Relaxed structures: P4/mmm K2PdCl4(001) on I-42d CuGaTe2(110)

3 cells of K2PdCl4(001) on 3 of CuGaTe2(110), with [100] along [1-11]; the film is strained by +4.8% and −1.1% in the plane and −1.0% along its normal. The learned potential PET-MAD placed the film on the substrate, for up to three pairs of terminations. DFT then relaxed up to 6 Å on each side of the interface, with the rest of the substrate held and the rest of the film rigid, and the same atoms of each slab alone.

The interface (60 Cl, 33 Cu, 33 Ga, 30 K, 15 Pd and 66 Te atoms), relaxed in r2SCAN+rVV10:
237
Lattice="7.338 0 0 0.0568 20.775 0 0 0 56" pbc="T T F"
Te 2.336 6.11 6.513
Te 7.247 13.035 6.513
Te 4.82 19.96 6.513
Te 7.25 2.702 6.796
Te 4.823 9.627 6.796
Te 2.396 16.552 6.796
Ga 6.858 0.208 7.458
Cu 2.103 3.822 7.487
Ga 4.431 7.133 7.458
Cu 7.014 10.747 7.487
Ga 2.004 14.058 7.458
Cu 4.587 17.672 7.487
Cu 1.431 6.836 8.808
Cu 6.342 13.761 8.808
Cu 3.915 20.686 8.808
Te 3.663 2.519 8.959
Ga 6.097 3.525 8.994
Te 1.236 9.444 8.959
Ga 3.67 10.45 8.994
Te 6.147 16.369 8.959
Ga 1.243 17.375 8.994
Te 6.238 6.148 9.052
Te 3.81 13.073 9.052
Te 1.383 19.998 9.052
Te 2.49 6.083 11.042
Te 0.063 13.008 11.042
Te 4.974 19.933 11.042
Cu 0 0.014 11.102
Ga 2.456 3.441 11.106
Cu 4.911 6.939 11.102
Ga 0.029 10.366 11.106
Cu 2.484 13.864 11.102
Ga 4.94 17.291 11.106
Te 7.304 2.576 11.157
Te 4.877 9.501 11.157
Te 2.45 16.426 11.157
Ga 3.669 0 13.23
Cu 6.125 3.462 13.23
Te 6.103 6.019 13.181
Ga 1.242 6.925 13.23
Cu 3.697 10.387 13.23
Te 3.676 12.944 13.181
Ga 6.153 13.85 13.23
Cu 1.27 17.312 13.23
Te 1.249 19.869 13.181
Te 3.704 2.637 13.279
Te 1.277 9.562 13.279
Te 6.188 16.487 13.279
Te 0.035 2.637 15.304
Te 4.946 9.562 15.304
Te 2.519 16.487 15.304
Ga 0 0 15.352
Cu 2.455 3.462 15.352
Te 2.434 6.019 15.401
Ga 4.911 6.925 15.352
Cu 0.028 10.387 15.352
Te 7.345 12.944 15.401
Ga 2.484 13.85 15.352
Cu 4.939 17.312 15.352
Te 4.918 19.869 15.401
Te 3.648 2.557 17.426
Te 1.221 9.482 17.426
Te 6.132 16.407 17.426
Cu 3.669 0 17.475
Ga 6.125 3.462 17.475
Te 6.16 6.099 17.524
Cu 1.242 6.925 17.475
Ga 3.697 10.387 17.475
Te 3.733 13.024 17.524
Cu 6.153 13.85 17.475
Ga 1.27 17.312 17.475
Te 1.306 19.949 17.524
Te 2.491 6.099 19.548
Te 0.064 13.024 19.548
Te 4.975 19.949 19.548
Cu 0 0 19.597
Te 7.317 2.557 19.646
Ga 2.455 3.462 19.597
Cu 4.911 6.925 19.597
Te 4.89 9.482 19.646
Ga 0.028 10.387 19.597
Cu 2.484 13.85 19.597
Te 2.463 16.407 19.646
Ga 4.939 17.312 19.597
Ga 3.669 0 21.72
Cu 6.125 3.462 21.72
Te 6.103 6.019 21.671
Ga 1.242 6.925 21.72
Cu 3.697 10.387 21.72
Te 3.676 12.944 21.671
Ga 6.153 13.85 21.72
Cu 1.27 17.312 21.72
Te 1.249 19.869 21.671
Te 3.704 2.637 21.769
Te 1.277 9.562 21.769
Te 6.188 16.487 21.769
Ga 7.329 0.012 23.82
Te 0.008 2.648 23.801
Cu 2.435 3.461 23.828
Ga 4.94 6.942 23.836
Te 4.946 9.575 23.8
Ga 2.493 13.862 23.832
Te 2.479 16.503 23.811
Cu 4.915 17.294 23.847
Te 2.464 6.021 23.9
Cu 0.044 10.366 23.87
Te 7.362 12.941 23.891
Te 4.911 19.863 23.889
Te 3.63 2.495 25.872
Te 1.266 9.352 25.892
Te 6.083 16.357 25.928
Ga 6.085 3.455 25.99
Te 6.25 6.095 25.98
Ga 3.697 10.372 25.998
Te 3.8 13.021 25.97
Ga 1.204 17.324 25.991
Te 1.278 19.976 26.001
Cu 3.793 20.679 26.045
Cu 6.268 13.758 26.059
Cu 1.44 6.748 26.161
Cu 6.751 0.268 27.4
Ga 2.152 3.81 27.548
Cu 4.552 7.163 27.472
Ga 7.113 10.708 27.514
Cu 2.16 14.126 27.484
Ga 4.547 17.727 27.53
Te 7.232 2.651 28.214
Te 4.864 9.57 28.216
Te 2.337 16.527 28.224
Te 0.045 13.092 28.254
Te 2.497 6.144 28.425
Te 4.697 20.101 28.358
K 6.733 5.923 30.149
K 4.541 12.785 30.199
K 0.211 19.443 30.239
Cl 2.36 11.055 31.164
Cl 2.377 14.423 31.317
Pd 0.787 12.737 31.405
Cl 6.53 11.043 31.641
Cl 2.055 0.492 31.692
Cl 5.38 0.465 31.816
Cl 1.454 4.221 31.836
Cl 4.765 4.28 31.756
Pd 3.084 5.881 31.838
Cl 4.73 7.529 31.764
Cl 6.531 14.421 31.776
Cl 1.397 7.481 31.926
Cl 5.351 17.939 31.851
Pd 3.748 19.63 31.859
Cl 2.066 18.045 32.013
K 3.358 2.343 33.724
K 3.193 9.306 33.704
K 3.54 16.086 33.729
K 6.885 5.781 33.885
K 7.125 19.622 33.919
K 6.935 12.674 34.213
Cl 1.639 4.144 35.848
Cl 1.658 11.069 35.848
Cl 1.677 17.994 35.848
Cl 1.625 0.47 35.854
Cl 4.944 0.469 35.852
Cl 4.958 4.138 35.851
Pd 3.301 5.768 35.852
Cl 1.643 7.395 35.854
Cl 4.963 7.394 35.852
Cl 4.977 11.063 35.851
Pd 3.32 12.693 35.852
Cl 1.662 14.32 35.854
Cl 4.982 14.319 35.852
Cl 4.996 17.988 35.851
Pd 3.339 19.618 35.852
K 3.291 2.305 37.837
K 6.97 5.767 37.836
K 3.31 9.23 37.837
K 6.989 12.692 37.836
K 3.329 16.155 37.837
K 7.008 19.617 37.836
Cl 1.625 0.47 39.825
Cl 4.944 0.469 39.823
Cl 1.639 4.144 39.819
Cl 4.958 4.138 39.821
Pd 3.301 5.768 39.823
Cl 1.643 7.395 39.825
Cl 4.963 7.394 39.823
Cl 1.658 11.069 39.819
Cl 4.977 11.063 39.821
Pd 3.32 12.693 39.823
Cl 1.662 14.32 39.825
Cl 4.982 14.319 39.823
Cl 1.677 17.994 39.819
Cl 4.996 17.988 39.821
Pd 3.339 19.618 39.823
K 3.291 2.305 41.807
K 6.97 5.767 41.807
K 3.31 9.23 41.807
K 6.989 12.692 41.807
K 3.329 16.155 41.807
K 7.008 19.617 41.807
Cl 1.625 0.47 43.795
Cl 4.944 0.469 43.794
Cl 1.639 4.144 43.789
Cl 4.958 4.138 43.792
Pd 3.301 5.768 43.793
Cl 1.643 7.395 43.795
Cl 4.963 7.394 43.794
Cl 1.658 11.069 43.789
Cl 4.977 11.063 43.792
Pd 3.32 12.693 43.793
Cl 1.662 14.32 43.795
Cl 4.982 14.319 43.794
Cl 1.677 17.994 43.789
Cl 4.996 17.988 43.792
Pd 3.339 19.618 43.793
K 3.291 2.307 45.73
K 3.31 9.232 45.73
K 3.329 16.157 45.73
K 6.97 5.769 45.862
K 6.989 12.694 45.862
K 7.008 19.619 45.862
Pd 3.303 5.767 47.72
Pd 3.321 12.692 47.72
Pd 3.341 19.617 47.72
Cl 1.628 0.465 47.772
Cl 4.941 0.464 47.771
Cl 1.641 4.146 47.76
Cl 4.954 4.136 47.764
Cl 1.647 7.39 47.772
Cl 4.96 7.389 47.771
Cl 1.66 11.07 47.76
Cl 4.973 11.061 47.764
Cl 1.666 14.315 47.772
Cl 4.978 14.314 47.771
Cl 1.679 17.995 47.76
Cl 4.992 17.986 47.764
K 3.287 2.309 49.491
K 3.306 9.234 49.491
K 3.325 16.159 49.491

The strained slab of P4/mmm K2PdCl4(001) alone (60 Cl, 30 K and 15 Pd atoms), relaxed in r2SCAN+rVV10:
105
Lattice="7.338 0 0 0.0568 20.775 0 0 0 33.6" pbc="T T F"
K 6.968 5.774 7.183
K 6.981 12.696 7.183
K 7.015 19.626 7.183
Cl 1.627 0.472 8.773
Cl 4.951 0.47 8.776
Cl 1.629 4.151 8.788
Cl 4.964 4.153 8.787
Pd 3.296 5.774 8.824
Cl 1.634 7.395 8.774
Cl 4.958 7.397 8.768
Cl 1.642 11.076 8.792
Cl 4.976 11.078 8.787
Pd 3.307 12.7 8.824
Cl 1.644 14.322 8.774
Cl 4.969 14.322 8.763
Cl 1.679 18.002 8.782
Cl 5.013 18.002 8.787
Pd 3.345 19.624 8.824
K 3.292 2.311 10.712
K 3.308 9.234 10.712
K 3.329 16.16 10.707
K 6.969 5.776 10.864
K 6.99 12.7 10.864
K 7.005 19.629 10.865
Cl 1.625 0.476 12.78
Cl 4.945 0.475 12.779
Cl 1.639 4.149 12.775
Cl 4.958 4.144 12.777
Pd 3.301 5.774 12.779
Cl 1.643 7.401 12.78
Cl 4.963 7.4 12.779
Cl 1.658 11.075 12.775
Cl 4.977 11.069 12.777
Pd 3.32 12.699 12.779
Cl 1.662 14.326 12.78
Cl 4.982 14.325 12.779
Cl 1.677 18 12.775
Cl 4.996 17.994 12.777
Pd 3.339 19.624 12.779
K 3.291 2.311 14.763
K 6.97 5.773 14.763
K 3.31 9.236 14.763
K 6.989 12.698 14.763
K 3.329 16.161 14.763
K 7.008 19.623 14.763
Cl 4.945 0.475 16.75
Cl 1.639 4.149 16.745
Cl 4.958 4.144 16.748
Pd 3.301 5.774 16.749
Cl 4.963 7.4 16.75
Cl 1.658 11.075 16.745
Cl 4.977 11.069 16.748
Pd 3.32 12.699 16.749
Cl 4.982 14.325 16.75
Cl 1.677 18 16.745
Cl 4.996 17.994 16.748
Pd 3.339 19.624 16.749
Cl 1.625 0.476 16.751
Cl 1.643 7.401 16.751
Cl 1.662 14.326 16.751
K 3.291 2.311 18.734
K 6.97 5.773 18.733
K 3.31 9.236 18.734
K 6.989 12.698 18.733
K 3.329 16.161 18.734
K 7.008 19.623 18.733
Cl 1.625 0.476 20.722
Cl 4.945 0.475 20.72
Cl 1.639 4.149 20.716
Cl 4.958 4.144 20.718
Pd 3.301 5.774 20.72
Cl 1.643 7.401 20.722
Cl 4.963 7.4 20.72
Cl 1.658 11.075 20.716
Cl 4.977 11.069 20.718
Pd 3.32 12.699 20.72
Cl 1.662 14.326 20.722
Cl 4.982 14.325 20.72
Cl 1.677 18 20.716
Cl 4.996 17.994 20.718
Pd 3.339 19.624 20.72
K 3.291 2.313 22.656
K 3.31 9.238 22.656
K 3.329 16.163 22.656
K 6.97 5.774 22.788
K 6.989 12.699 22.788
K 7.008 19.624 22.788
Pd 3.303 5.773 24.647
Pd 3.322 12.698 24.647
Pd 3.341 19.623 24.647
Cl 1.628 0.471 24.698
Cl 4.941 0.47 24.698
Cl 4.954 4.142 24.69
Cl 1.641 4.151 24.686
Cl 1.647 7.396 24.698
Cl 4.96 7.395 24.698
Cl 1.66 11.076 24.686
Cl 4.973 11.067 24.69
Cl 1.666 14.321 24.698
Cl 4.979 14.32 24.698
Cl 1.679 18.001 24.686
Cl 4.992 17.992 24.69
K 3.287 2.315 26.417
K 3.306 9.24 26.417
K 3.325 16.165 26.417
